Relaxed point defects in NaKIn2S4 (R-3m)

Each is one defect in a periodic cell, named by the atoms that it adds and removes. Nearby atoms may have rearranged, and its site needn't be the most stable one. Unless it was free, the lattice is the bulk crystal's, which may come from another functional.

One S vacancy (In14K7Na7S27, charge +2), loosely relaxed in r2SCAN:
55
Lattice="-9.6501 3.3429 0 -1.93 10.0287 0 -1.93 -1.1143 -13.9236" pbc="T T T"
S -5.736 1.099 -12.107
S -11.63 4.435 -12.084
S -7.728 4.504 -12.112
S -3.854 4.521 -12.079
S -9.59 7.778 -12.087
S -11.625 11.099 -12.107
In -9.669 3.291 -10.681
In -5.828 3.388 -10.68
In -11.58 6.688 -10.663
In -9.596 10.04 -10.679
In -3.864 0.256 -10.485
In -7.938 6.558 -10.491
In -3.649 6.569 -10.49
S -7.726 2.228 -9.26
S -5.805 5.675 -9.328
S -7.639 8.876 -9.324
S -3.942 8.865 -9.329
S -3.897 2.362 -9.152
S -9.748 5.483 -9.155
S -11.466 8.872 -9.155
K -1.977 1.092 -6.884
K -7.697 4.45 -6.926
K -3.854 4.509 -6.878
K -9.607 7.779 -6.882
K -5.784 7.803 -6.901
K -7.749 11.125 -6.927
K -11.583 11.178 -6.926
S -5.785 3.341 -4.731
S -1.92 3.334 -4.71
S -9.652 3.352 -4.71
S -7.701 6.687 -4.705
S -3.85 6.705 -4.698
S -9.662 10.032 -4.71
S -5.804 10.025 -4.701
In -3.864 2.221 -3.299
In -9.649 5.572 -3.283
In -5.778 5.571 -3.292
In -1.927 5.569 -3.282
In -7.727 8.909 -3.277
In -3.861 8.921 -3.264
In -9.659 12.267 -3.299
S -1.935 1.096 -1.797
S -3.862 4.429 -1.837
S -7.703 4.471 -1.836
S -9.656 7.796 -1.823
S -5.778 7.805 -1.793
S -1.95 7.806 -1.797
S -7.752 11.156 -1.843
Na -5.791 3.342 -0.076
Na -1.927 3.342 -0.082
Na -9.535 3.41 -0.14
Na -3.866 6.554 -0.143
Na -7.726 6.693 -0.082
Na -9.653 10.014 -0.081
Na -5.912 10.096 -0.148

One S vacancy (In14K7Na7S27, charge -2), relaxed in r2SCAN:
55
Lattice="-9.6501 3.3429 0 -1.93 10.0287 0 -1.93 -1.1143 -13.9236" pbc="T T T"
Na -3.892 2.144 -13.868
Na -5.866 5.456 -13.871
Na -11.563 8.848 -13.911
Na -1.938 -1.061 -13.801
Na -7.736 2.228 -13.779
Na -9.601 5.551 -13.804
Na -7.701 8.931 -13.836
S -3.868 4.356 -12.182
S -11.573 4.558 -12.192
S -5.821 7.639 -12.227
S -11.612 11.016 -12.21
S -5.798 1.082 -12.067
S -9.649 7.825 -12.112
S -7.747 4.418 -11.965
In -3.887 6.558 -10.908
In -11.562 6.648 -10.671
In -5.801 3.273 -10.632
In -7.738 6.703 -10.623
In -9.628 10.065 -10.63
In -9.915 3.193 -10.283
In -5.455 9.823 -10.3
S -11.682 9.064 -9.273
S -5.718 5.669 -9.223
S -7.482 2.129 -9.05
S -3.827 2.427 -9.146
S -9.67 5.814 -9.101
S -7.882 8.857 -9.124
K -1.906 1.121 -7.122
K -7.7 4.505 -7.098
K -5.802 7.873 -7.095
K -11.57 11.248 -7.099
K -5.648 1.08 -6.975
K -3.86 4.543 -6.997
K -9.778 7.931 -6.955
S -9.643 3.374 -4.77
S -5.787 3.364 -4.754
S -7.719 6.71 -4.781
S -3.846 6.727 -4.764
S -1.94 3.342 -4.746
S -5.744 10.027 -4.75
S -9.648 10.083 -4.736
In -3.861 2.234 -3.305
In -7.72 2.257 -3.289
In -9.645 5.579 -3.312
In -5.799 5.586 -3.32
In -1.927 5.586 -3.296
In -7.714 8.92 -3.311
In -3.843 8.927 -3.288
S -1.928 1.119 -1.856
S -7.723 4.471 -1.856
S -3.876 4.462 -1.867
S -9.652 7.799 -1.881
S -5.803 7.795 -1.864
S -1.934 7.813 -1.856
S -7.704 11.146 -1.865

One S vacancy (In14K7Na7S27, charge +1, atomic moments summing to 0.5 μB), relaxed in r2SCAN:
55
Lattice="-9.6501 3.3429 0 -1.93 10.0287 0 -1.93 -1.1143 -13.9236" pbc="T T T"
S -5.846 1.165 -12.154
S -11.522 4.515 -12.144
S -7.704 4.541 -12.084
S -3.859 4.559 -12.084
S -9.592 7.822 -12.09
S -11.639 11.125 -12.101
In -3.862 -0.026 -10.73
In -9.674 3.319 -10.665
In -5.803 3.366 -10.679
In -11.591 6.674 -10.668
In -9.598 10.047 -10.659
In -7.906 6.626 -10.486
In -3.683 6.624 -10.484
S -3.886 2.196 -9.28
S -5.798 5.659 -9.288
S -7.727 2.238 -9.244
S -9.73 5.504 -9.152
S -11.496 8.861 -9.162
S -7.726 8.875 -9.212
S -3.856 8.865 -9.222
K -3.864 4.448 -6.958
K -7.733 11.127 -6.965
K -1.982 1.083 -6.932
K -7.706 4.455 -6.946
K -9.633 7.773 -6.89
K -5.783 7.809 -6.927
K -11.558 11.148 -6.933
S -5.782 3.338 -4.732
S -1.93 3.33 -4.709
S -9.654 3.35 -4.717
S -7.704 6.69 -4.702
S -3.854 6.69 -4.707
S -9.652 10.034 -4.704
S -5.801 10.025 -4.703
In -3.866 2.219 -3.287
In -9.65 5.571 -3.279
In -5.782 5.568 -3.288
In -1.93 5.57 -3.28
In -7.724 8.913 -3.27
In -3.858 8.923 -3.271
In -9.657 12.27 -3.294
S -1.932 1.109 -1.802
S -3.865 4.437 -1.837
S -7.713 4.468 -1.834
S -9.66 7.798 -1.826
S -5.772 7.811 -1.803
S -1.948 7.812 -1.807
S -7.749 11.156 -1.838
Na -9.571 3.413 -0.066
Na -3.857 6.575 -0.087
Na -7.703 6.713 -0.051
Na -5.876 10.111 -0.078
Na -5.819 3.368 -0.038
Na -1.931 3.353 -0.026
Na -9.651 10.027 -0.036

One S vacancy (In14K7Na7S27, charge -1, atomic moments summing to 0.7 μB), relaxed in r2SCAN:
55
Lattice="-9.6501 3.3429 0 -1.93 10.0287 0 -1.93 -1.1143 -13.9236" pbc="T T T"
Na -1.931 -1.068 -13.864
Na -3.891 2.166 -13.908
Na -5.854 5.511 -13.885
Na -9.613 5.566 -13.86
Na -11.563 8.88 -13.919
Na -7.701 8.934 -13.86
Na -7.714 2.225 -13.819
S -3.869 4.366 -12.169
S -11.572 4.557 -12.204
S -5.784 7.707 -12.154
S -11.612 11.07 -12.156
S -9.642 7.822 -12.093
S -5.767 1.076 -12.042
S -7.762 4.424 -11.987
In -3.871 6.543 -10.872
In -11.57 6.661 -10.668
In -5.82 3.28 -10.637
In -7.724 6.693 -10.622
In -9.616 10.054 -10.634
In -9.908 3.243 -10.423
In -5.454 9.879 -10.369
S -11.65 9.021 -9.258
S -3.847 2.34 -9.169
S -5.718 5.634 -9.22
S -7.635 2.176 -9.113
S -9.671 5.717 -9.14
S -7.782 8.884 -9.147
K -5.731 1.112 -6.981
K -1.923 1.13 -7.048
K -7.695 4.499 -7.042
K -3.847 4.497 -6.984
K -5.786 7.844 -7.036
K -9.715 7.886 -6.967
K -11.587 11.199 -7.031
S -9.646 3.368 -4.761
S -7.716 6.706 -4.763
S -3.852 6.711 -4.753
S -1.932 3.349 -4.74
S -5.786 3.364 -4.744
S -5.768 10.033 -4.749
S -9.651 10.07 -4.735
In -3.863 2.238 -3.303
In -9.645 5.583 -3.302
In -5.798 5.585 -3.304
In -1.927 5.585 -3.29
In -7.72 8.922 -3.303
In -3.852 8.925 -3.295
In -9.65 12.279 -3.288
S -1.936 1.118 -1.857
S -7.725 4.467 -1.852
S -3.873 4.464 -1.854
S -9.653 7.807 -1.865
S -5.798 7.807 -1.853
S -1.937 7.814 -1.85
S -7.711 11.148 -1.856

One interstitial S atom (In14K7Na7S29, charge -2), loosely relaxed in r2SCAN:
57
Lattice="-9.6501 3.3429 0 -1.93 10.0287 0 -1.93 -1.1143 -13.9236" pbc="T T T"
Na -7.727 2.296 -13.909
Na -9.602 5.597 -13.877
Na -5.815 5.585 -13.851
Na -11.501 8.88 -13.893
Na -3.912 8.857 -13.91
Na -7.695 8.878 -13.839
S -5.793 1.198 -12.31
S -11.632 4.431 -12.319
S -3.807 4.435 -12.273
S -11.573 11.123 -12.231
S -7.728 4.488 -12.123
S -9.591 7.769 -12.075
S -5.798 7.773 -12.117
In -3.815 0.036 -10.816
In -9.661 3.317 -10.819
In -5.794 3.312 -10.785
In -11.614 6.691 -10.774
In -3.88 6.668 -10.771
In -9.636 10.048 -10.79
In -7.768 6.706 -10.026
S -9.928 5.378 -9.407
S -5.603 5.406 -9.356
S -7.661 9.248 -9.422
S -7.738 2.191 -9.326
S -3.857 2.244 -9.3
S -11.612 8.945 -9.337
S -3.829 8.893 -9.335
S -7.869 6.787 -7.485
K -11.579 11.189 -7.066
K -1.854 1.194 -6.971
K -3.96 4.447 -6.984
K -7.678 11.025 -6.983
K -7.667 4.074 -6.947
K -5.436 7.986 -6.94
K -10.184 8.101 -6.862
S -9.655 3.329 -4.677
S -5.762 3.309 -4.652
S -3.8 6.667 -4.693
S -5.763 10.044 -4.672
S -9.633 10.082 -4.651
S -1.956 3.329 -4.634
S -7.686 6.661 -4.481
In -3.841 8.904 -3.252
In -3.857 2.216 -3.222
In -9.626 5.57 -3.206
In -5.785 5.572 -3.205
In -1.919 5.577 -3.23
In -7.693 8.894 -3.223
In -9.644 12.258 -3.214
S -1.921 1.106 -1.807
S -3.879 4.473 -1.803
S -9.674 7.827 -1.77
S -5.722 7.829 -1.752
S -1.931 7.788 -1.794
S -7.698 11.112 -1.79
S -7.724 4.398 -1.747
Na -1.938 3.352 -0.064

One interstitial K atom (In14K8Na7S28, charge +1), relaxed in r2SCAN:
57
Lattice="-9.6501 3.3429 0 -1.93 10.0287 0 -1.93 -1.1143 -13.9236" pbc="T T T"
S -7.717 4.444 -12.151
S -9.663 7.806 -12.152
S -5.779 7.817 -12.153
S -5.78 1.115 -12.132
S -11.576 4.469 -12.135
S -3.86 4.46 -12.135
S -11.583 11.145 -12.149
In -7.721 6.686 -10.839
In -3.844 0.024 -10.699
In -9.646 3.332 -10.71
In -5.783 3.323 -10.698
In -11.611 6.69 -10.695
In -3.863 6.702 -10.712
In -9.666 10.032 -10.717
S -7.715 2.188 -9.267
S -9.684 5.555 -9.28
S -5.768 5.55 -9.275
S -11.626 8.932 -9.273
S -7.726 8.948 -9.284
S -3.837 8.942 -9.264
S -3.869 2.231 -9.232
K -7.725 6.688 -7.54
K -1.911 1.205 -6.968
K -3.946 4.429 -6.968
K -11.58 11.147 -7.01
K -7.649 11.077 -6.969
K -7.705 3.919 -6.812
K -10.121 8.072 -6.821
K -5.327 8.067 -6.806
S -9.703 3.326 -4.69
S -5.754 3.321 -4.654
S -1.951 3.328 -4.656
S -3.807 6.646 -4.683
S -7.709 6.689 -4.659
S -9.629 10.089 -4.685
S -5.784 10.064 -4.656
In -3.856 2.226 -3.192
In -9.66 5.56 -3.248
In -5.77 5.558 -3.241
In -1.915 5.571 -3.223
In -7.713 8.93 -3.243
In -3.863 8.906 -3.22
In -9.655 12.268 -3.225
S -1.922 1.113 -1.787
S -7.726 4.454 -1.82
S -3.861 4.458 -1.785
S -9.648 7.8 -1.826
S -5.785 7.789 -1.814
S -1.932 7.802 -1.802
S -7.731 11.137 -1.791
Na -5.786 3.334 -0.018
Na -1.928 3.347 -0.01
Na -9.642 3.357 -0.017
Na -7.729 6.675 -0.029
Na -3.847 6.683 -0.014
Na -9.661 10.024 -0.018
Na -5.793 10.04 -0.024

One interstitial In atom (In15K7Na7S28, charge +3), loosely relaxed in r2SCAN:
57
Lattice="-9.6501 3.3429 0 -1.93 10.0287 0 -1.93 -1.1143 -13.9236" pbc="T T T"
In -7.711 6.688 -13.26
S -7.721 4.505 -12.128
S -9.604 7.773 -12.122
S -5.811 7.79 -12.142
S -11.573 11.144 -12.104
S -5.792 1.184 -12.034
S -11.626 4.425 -12.033
S -3.804 4.422 -12.03
In -3.904 0.049 -10.581
In -9.744 3.293 -10.614
In -5.73 3.355 -10.567
In -11.611 6.62 -10.562
In -3.775 6.634 -10.626
In -9.65 10.134 -10.616
In -7.742 6.675 -10.177
S -3.935 8.845 -9.251
S -7.749 2.322 -9.244
S -5.733 5.568 -9.163
S -11.495 8.884 -9.248
S -7.748 8.969 -9.165
S -3.871 2.224 -9.13
S -9.71 5.515 -9.142
K -11.607 11.145 -6.976
K -5.806 1.126 -6.913
K -1.983 1.056 -6.906
K -7.694 4.474 -6.895
K -3.807 4.493 -6.913
K -9.645 7.775 -6.894
K -5.789 7.818 -6.891
S -5.769 3.326 -4.757
S -9.634 3.361 -4.768
S -9.686 10.037 -4.773
S -1.926 3.331 -4.742
S -3.9 6.709 -4.656
S -7.675 6.722 -4.646
S -5.79 9.978 -4.636
In -9.652 12.257 -3.365
In -3.844 2.208 -3.336
In -5.787 5.472 -3.306
In -9.641 5.594 -3.345
In -1.958 5.566 -3.348
In -7.82 8.971 -3.312
In -3.765 8.963 -3.307
S -1.869 1.136 -1.854
S -7.727 4.421 -1.884
S -3.875 4.389 -1.854
S -1.901 7.815 -1.88
S -9.71 7.851 -1.861
S -7.761 11.161 -1.88
S -5.794 7.796 -1.73
Na -8.252 6.394 -0.187
Na -3.332 6.375 -0.175
Na -5.792 10.64 -0.175
Na -5.855 3.396 -0.068
Na -1.934 9.957 -0.067
Na -9.58 10.057 -0.051
Na -1.933 3.343 -0.035

One interstitial In atom (In15K7Na7S28, charge +1), relaxed in r2SCAN:
57
Lattice="-9.6501 3.3429 0 -1.93 10.0287 0 -1.93 -1.1143 -13.9236" pbc="T T T"
Na -5.738 5.409 -13.885
Na -9.7 5.457 -13.911
Na -3.917 8.829 -13.909
Na -11.553 8.903 -13.899
Na -8.1 2.401 -13.821
Na -3.474 2.379 -13.785
In -7.718 8.378 -13.789
S -11.562 4.335 -12.039
S -7.718 4.422 -12.042
S -3.848 4.399 -12.018
S -9.708 7.664 -12.025
S -5.743 7.667 -12.022
S -11.572 11.062 -12.049
S -5.774 1.111 -11.936
In -9.638 3.255 -10.57
In -3.829 6.59 -10.553
In -5.768 9.947 -10.573
In -9.668 9.969 -10.582
In -5.793 3.301 -10.547
In -11.605 6.572 -10.54
In -7.729 6.577 -10.538
S -11.568 8.841 -9.157
S -7.726 8.825 -9.2
S -3.862 8.834 -9.158
S -3.851 2.14 -9.128
S -7.738 2.155 -9.141
S -9.653 5.477 -9.145
S -5.797 5.488 -9.134
K -3.853 4.407 -6.961
K -9.639 7.736 -6.965
K -5.791 7.719 -6.952
K -7.731 11.046 -6.96
K -1.918 1.027 -6.936
K -7.741 4.38 -6.938
K -11.588 11.06 -6.934
S -5.801 3.277 -4.777
S -1.915 3.307 -4.769
S -9.653 3.257 -4.729
S -7.726 6.63 -4.738
S -3.863 6.616 -4.711
S -5.786 9.919 -4.721
S -9.655 9.954 -4.726
In -3.854 2.168 -3.511
In -9.646 5.523 -3.332
In -5.81 5.459 -3.336
In -1.926 5.524 -3.29
In -7.737 8.845 -3.306
In -3.832 8.824 -3.288
In -9.692 12.185 -3.305
S -1.882 1.08 -1.9
S -7.757 4.39 -1.868
S -3.862 4.376 -1.866
S -9.631 7.759 -1.851
S -7.781 11.108 -1.899
S -5.803 7.639 -1.844
S -1.959 7.72 -1.805
Na -3.861 2.153 -0.552

One interstitial In atom (In15K7Na7S28, charge +2, atomic moments summing to 0.7 μB), loosely relaxed in r2SCAN:
57
Lattice="-9.6501 3.3429 0 -1.93 10.0287 0 -1.93 -1.1143 -13.9236" pbc="T T T"
Na -9.697 5.439 -13.912
Na -5.715 5.39 -13.894
Na -3.898 8.833 -13.911
Na -11.573 8.903 -13.906
Na -8.121 2.396 -13.804
Na -3.457 2.374 -13.791
In -7.722 8.355 -13.799
S -9.628 7.717 -12.115
S -5.823 7.721 -12.119
S -5.78 1.07 -11.956
S -11.561 4.352 -12.037
S -7.71 4.42 -12.046
S -3.834 4.394 -12.025
S -11.589 11.053 -12.044
In -9.64 3.261 -10.581
In -5.797 3.302 -10.559
In -7.731 6.581 -10.551
In -3.801 6.571 -10.563
In -9.657 9.973 -10.58
In -5.781 9.953 -10.574
In -11.632 6.552 -10.543
S -7.738 2.164 -9.159
S -9.669 5.499 -9.176
S -5.775 5.517 -9.175
S -11.538 8.802 -9.182
S -7.726 8.813 -9.206
S -3.878 8.804 -9.203
S -3.88 2.139 -9.135
K -1.929 1.017 -6.954
K -5.79 7.723 -6.954
K -7.742 11.032 -6.961
K -7.734 4.394 -6.949
K -3.855 4.401 -6.947
K -9.624 7.727 -6.937
K -11.596 11.058 -6.935
S -5.815 3.241 -4.758
S -9.662 3.281 -4.712
S -1.907 3.285 -4.739
S -7.687 6.627 -4.695
S -3.886 6.621 -4.679
S -5.787 9.914 -4.716
S -9.658 9.967 -4.706
In -3.854 2.147 -3.5
In -5.806 5.425 -3.338
In -9.641 5.523 -3.307
In -1.926 5.522 -3.286
In -3.83 8.839 -3.286
In -7.738 8.853 -3.301
In -9.697 12.184 -3.288
S -7.75 4.395 -1.858
S -3.876 4.402 -1.873
S -1.926 1.049 -1.835
S -5.795 7.724 -1.762
S -1.95 7.731 -1.807
S -9.632 7.751 -1.847
S -7.736 11.072 -1.841
Na -3.865 2.221 -0.547

S in place of one K atom (In14K6Na7S29, charge +1), relaxed in r2SCAN:
56
Lattice="-9.6501 3.3429 0 -1.93 10.0287 0 -1.93 -1.1143 -13.9236" pbc="T T T"
Na -9.639 5.557 -13.858
Na -13.491 12.253 -13.862
Na -3.859 2.241 -13.819
Na -7.73 2.266 -13.839
Na -5.778 5.607 -13.832
Na -11.585 8.92 -13.839
Na -7.743 8.911 -13.821
S -9.667 7.789 -12.156
S -5.783 7.812 -12.173
S -5.785 1.155 -12.136
S -11.586 4.465 -12.142
S -7.743 4.464 -12.126
S -3.853 4.475 -12.126
S -11.569 11.144 -12.134
In -3.869 -0.001 -10.677
In -11.587 6.696 -10.664
In -7.72 6.7 -10.679
In -3.877 6.702 -10.656
In -9.646 10.034 -10.68
In -9.671 3.332 -10.643
In -5.809 3.379 -10.647
S -5.811 5.604 -9.266
S -7.745 8.925 -9.328
S -3.888 8.916 -9.265
S -7.73 2.22 -9.217
S -3.874 2.246 -9.245
S -9.662 5.573 -9.242
S -11.576 8.918 -9.243
K -1.951 1.075 -7.081
K -7.652 4.468 -7.073
K -3.912 4.557 -7.062
K -9.571 7.819 -7.061
K -7.684 11.037 -7.067
K -11.703 11.137 -7.044
S -6.351 8.078 -6.116
S -7.416 6.793 -4.882
S -5.738 9.646 -4.911
S -9.608 3.349 -4.768
S -5.692 3.281 -4.712
S -1.893 3.276 -4.7
S -3.711 6.573 -4.663
S -9.541 9.991 -4.688
In -5.663 5.556 -3.273
In -1.841 5.57 -3.267
In -3.75 8.767 -3.302
In -9.625 12.263 -3.337
In -9.826 5.426 -3.194
In -3.857 2.442 -3.128
In -7.766 8.959 -3.086
S -7.727 4.54 -1.977
S -2.078 1.001 -1.915
S -9.648 7.706 -1.853
S -5.794 7.8 -1.877
S -1.853 7.818 -1.821
S -7.682 11.19 -1.836
S -3.829 4.516 -1.721

S in place of one K atom (In14K6Na7S29, charge +3), loosely relaxed in r2SCAN:
56
Lattice="-9.6501 3.3429 0 -1.93 10.0287 0 -1.93 -1.1143 -13.9236" pbc="T T T"
Na -3.823 2.234 -13.893
Na -9.624 5.507 -13.884
Na -3.9 8.888 -13.888
S -5.767 1.015 -12.245
S -9.759 7.808 -12.214
S -11.511 11.189 -12.222
S -11.588 4.454 -12.138
S -7.649 4.509 -12.003
S -3.952 4.5 -12.024
S -5.782 7.675 -12.008
In -5.797 3.087 -10.835
In -7.93 6.805 -10.774
In -3.666 6.811 -10.772
In -9.651 3.371 -10.662
In -11.639 6.661 -10.668
In -9.66 10.025 -10.701
In -5.77 9.984 -10.669
S -7.673 2.229 -9.277
S -3.921 2.225 -9.265
S -9.649 5.6 -9.252
S -11.625 8.911 -9.276
S -7.767 8.915 -9.334
S -3.821 8.924 -9.295
S -5.763 6.261 -7.919
K -9.594 7.802 -7.071
K -11.615 11.13 -7.069
K -2.001 1.002 -7.024
K -7.846 4.3 -6.975
K -7.681 11.016 -7.011
K -3.707 4.273 -6.938
S -5.772 7.357 -6.272
S -7.418 6.807 -5.033
S -4.142 6.804 -5.016
S -9.696 3.349 -4.691
S -1.833 3.327 -4.664
S -5.796 3.373 -4.709
S -9.66 9.989 -4.745
S -5.783 10.137 -4.657
In -3.895 2.258 -3.259
In -7.666 9.038 -3.288
In -3.916 8.977 -3.263
In -9.673 12.226 -3.335
In -1.702 5.436 -3.181
In -5.812 5.463 -3.195
In -9.83 5.396 -3.113
S -2.013 7.703 -1.971
S -7.764 4.446 -1.868
S -3.802 4.496 -1.884
S -9.478 7.682 -1.891
S -5.806 7.737 -1.927
S -7.782 11.175 -1.823
S -2.015 1.063 -1.706
Na -5.748 3.365 -0.028
Na -3.867 6.693 0.001
Na -5.86 9.935 -0.01
Na -9.704 10.047 -0.033

S in place of one K atom (In14K6Na7S29, charge -1), relaxed in r2SCAN:
56
Lattice="-9.6501 3.3429 0 -1.93 10.0287 0 -1.93 -1.1143 -13.9236" pbc="T T T"
Na -3.87 2.215 -13.906
Na -9.66 5.526 -13.917
Na -5.779 5.541 -13.898
Na -11.56 8.889 -13.918
Na -7.723 8.891 -13.917
Na -13.498 12.24 -13.909
S -11.586 4.482 -12.152
S -9.665 7.784 -12.162
S -5.784 7.799 -12.187
S -11.547 11.113 -12.153
S -5.779 1.154 -12.142
S -7.732 4.445 -12.133
S -3.845 4.473 -12.128
In -3.861 0.007 -10.687
In -9.653 3.34 -10.688
In -11.579 6.701 -10.663
In -7.712 6.703 -10.699
In -3.858 6.695 -10.679
In -9.644 10.035 -10.683
In -5.801 3.37 -10.648
S -7.738 8.937 -9.355
S -3.845 8.937 -9.354
S -9.643 5.585 -9.251
S -5.797 5.598 -9.276
S -7.749 2.238 -9.217
S -3.866 2.258 -9.242
S -11.563 8.916 -9.222
K -1.915 1.119 -7.042
K -7.648 4.546 -6.988
K -3.903 4.573 -6.997
K -9.359 7.834 -6.981
K -7.757 11.114 -7.037
K -11.89 11.158 -6.978
S -5.774 8.92 -6.453
S -9.647 3.281 -4.726
S -5.758 3.291 -4.724
S -1.926 3.304 -4.743
S -9.65 9.998 -4.713
S -7.748 6.588 -4.619
S -3.833 6.59 -4.605
S -5.777 9.779 -4.602
In -3.838 2.293 -3.258
In -9.649 5.486 -3.291
In -1.924 5.526 -3.279
In -9.634 12.21 -3.308
In -5.798 5.533 -3.235
In -7.773 8.794 -3.213
In -3.798 8.787 -3.203
S -1.955 1.072 -1.863
S -7.673 11.092 -1.874
S -7.717 4.366 -1.803
S -3.864 4.404 -1.77
S -9.692 7.748 -1.801
S -1.889 7.761 -1.783
S -5.795 7.709 -1.734
Na -5.791 3.308 -0.002

S in place of one K atom (In14K6Na7S29, charge +2, atomic moments summing to 0.7 μB), loosely relaxed in r2SCAN:
56
Lattice="-9.6501 3.3429 0 -1.93 10.0287 0 -1.93 -1.1143 -13.9236" pbc="T T T"
S -5.776 1.036 -12.232
S -9.75 7.8 -12.173
S -11.531 11.208 -12.185
S -11.598 4.475 -12.115
S -7.662 4.532 -11.959
S -3.965 4.511 -11.997
S -5.812 7.699 -11.998
In -5.821 3.101 -10.811
In -3.86 -0.024 -10.665
In -7.912 6.805 -10.673
In -3.72 6.825 -10.748
In -9.689 10.032 -10.708
In -9.665 3.392 -10.629
In -11.643 6.687 -10.64
S -7.708 2.213 -9.258
S -11.66 8.944 -9.251
S -3.849 8.943 -9.266
S -7.813 8.975 -9.319
S -3.937 2.258 -9.239
S -9.692 5.607 -9.196
S -6 6.145 -8.328
K -2.015 1.016 -6.97
K -9.641 7.836 -7.025
K -7.639 10.998 -6.963
K -11.709 11.12 -6.975
K -7.853 4.206 -6.938
K -3.817 4.428 -6.91
S -6.059 7.396 -6.758
S -7.303 6.752 -5.259
S -9.667 3.323 -4.669
S -5.745 3.309 -4.716
S -1.836 3.277 -4.699
S -3.757 6.618 -4.654
S -9.592 10.018 -4.725
S -5.741 10.034 -4.646
In -3.842 2.205 -3.258
In -5.626 5.48 -3.276
In -1.842 5.54 -3.287
In -3.85 8.842 -3.255
In -9.638 12.245 -3.291
In -7.656 9.054 -3.248
In -9.83 5.414 -3.134
S -7.699 4.533 -1.956
S -9.529 7.735 -1.955
S -5.825 7.719 -1.899
S -3.782 4.412 -1.793
S -1.901 7.78 -1.811
S -7.736 11.177 -1.784
S -1.976 1.03 -1.717
Na -1.884 3.339 -0.011
Na -5.767 3.384 -0.048
Na -7.719 6.653 -0.009
Na -3.857 6.688 -0.019
Na -5.842 9.926 -0.021
Na -9.681 10.029 -0.03
Na -11.576 13.36 -0.001

S in place of one K atom (In14K6Na7S29, charge -2, atomic moments summing to 0.6 μB), loosely relaxed in r2SCAN:
56
Lattice="-9.6501 3.3429 0 -1.93 10.0287 0 -1.93 -1.1143 -13.9236" pbc="T T T"
Na -11.551 2.23 -13.905
Na -3.851 2.246 -13.921
S -5.773 1.161 -12.163
S -7.761 4.442 -12.168
S -9.669 7.771 -12.158
S -5.787 7.801 -12.196
S -11.539 11.109 -12.151
S -11.587 4.497 -12.147
S -3.823 4.461 -12.143
In -3.851 0.001 -10.709
In -9.628 3.343 -10.68
In -5.806 3.331 -10.685
In -7.731 6.688 -10.71
In -3.863 6.681 -10.697
In -9.659 10.045 -10.685
In -11.574 6.69 -10.64
S -5.807 5.523 -9.386
S -7.766 8.95 -9.4
S -3.813 8.934 -9.388
S -7.721 2.225 -9.192
S -3.866 2.237 -9.235
S -9.656 5.559 -9.219
S -11.578 8.91 -9.221
K -2.097 0.852 -6.97
K -7.555 4.71 -6.955
K -4.006 4.724 -6.968
K -9.331 7.791 -6.969
S -5.804 7.854 -6.965
K -7.561 10.861 -6.961
K -11.887 11.154 -6.963
S -9.639 3.346 -4.713
S -5.775 3.327 -4.696
S -1.923 3.341 -4.731
S -9.648 10.033 -4.71
S -7.76 6.663 -4.541
S -3.813 6.655 -4.539
S -5.769 10.076 -4.533
In -9.651 12.251 -3.289
In -3.839 2.236 -3.234
In -9.665 5.562 -3.25
In -5.791 5.562 -3.225
In -1.917 5.555 -3.25
In -7.713 8.919 -3.23
In -3.843 8.912 -3.218
S -1.878 1.129 -1.751
S -7.706 4.414 -1.779
S -3.87 4.406 -1.765
S -9.685 7.826 -1.78
S -1.908 7.824 -1.774
S -7.755 11.139 -1.78
S -5.786 7.79 -1.737
Na -5.798 3.328 -0.014
Na -7.738 6.673 -0.022
Na -3.844 6.675 0
Na -9.645 10.026 0.001
Na -5.799 10.032 -0.004

S in place of one Na atom (In14K7Na6S29, charge +1), relaxed in r2SCAN:
56
Lattice="-9.6501 3.3429 0 -1.93 10.0287 0 -1.93 -1.1143 -13.9236" pbc="T T T"
Na -3.825 2.167 -13.912
Na -5.885 5.429 -13.913
Na -9.696 5.557 -13.912
Na -11.589 8.929 -13.897
Na -7.716 8.951 -13.92
S -5.418 7.788 -12.428
S -5.692 1.098 -12.077
S -7.7 4.44 -12.072
S -3.795 4.414 -12.096
S -9.547 7.742 -12.055
S -11.501 4.468 -12.041
S -11.363 11.04 -12.007
In -3.714 6.633 -10.674
In -3.769 0.104 -10.623
In -9.615 3.254 -10.638
In -5.762 3.33 -10.642
In -11.561 6.662 -10.618
In -9.553 10.001 -10.59
In -7.882 6.532 -10.501
S -5.777 5.631 -9.314
S -7.598 8.847 -9.29
S -3.861 8.865 -9.254
S -7.667 2.238 -9.155
S -3.865 2.248 -9.153
S -11.531 8.867 -9.162
S -9.694 5.495 -9.108
K -1.974 1.032 -6.951
K -3.893 4.507 -6.98
K -9.606 7.846 -6.954
K -7.766 11.109 -6.951
K -11.597 11.167 -6.968
K -7.722 4.475 -6.937
K -5.763 7.755 -6.942
S -1.944 3.295 -4.858
S -9.678 3.336 -4.665
S -5.806 3.388 -4.749
S -7.762 6.721 -4.706
S -5.893 10.005 -4.75
S -3.841 6.745 -4.611
S -9.783 10.1 -4.602
In -3.954 2.243 -3.353
In -1.995 5.355 -3.43
In -7.704 2.344 -3.271
In -9.694 5.571 -3.276
In -3.988 9.021 -3.252
In -5.837 5.634 -3.246
In -7.799 8.933 -3.248
S -2.12 1.261 -1.939
S -3.882 4.49 -1.856
S -7.742 4.519 -1.832
S -9.759 7.842 -1.84
S -5.874 7.853 -1.786
S -7.816 11.174 -1.826
S -2.135 8.131 -1.5
Na -5.838 3.335 -0.006
S -2.206 9.57 0
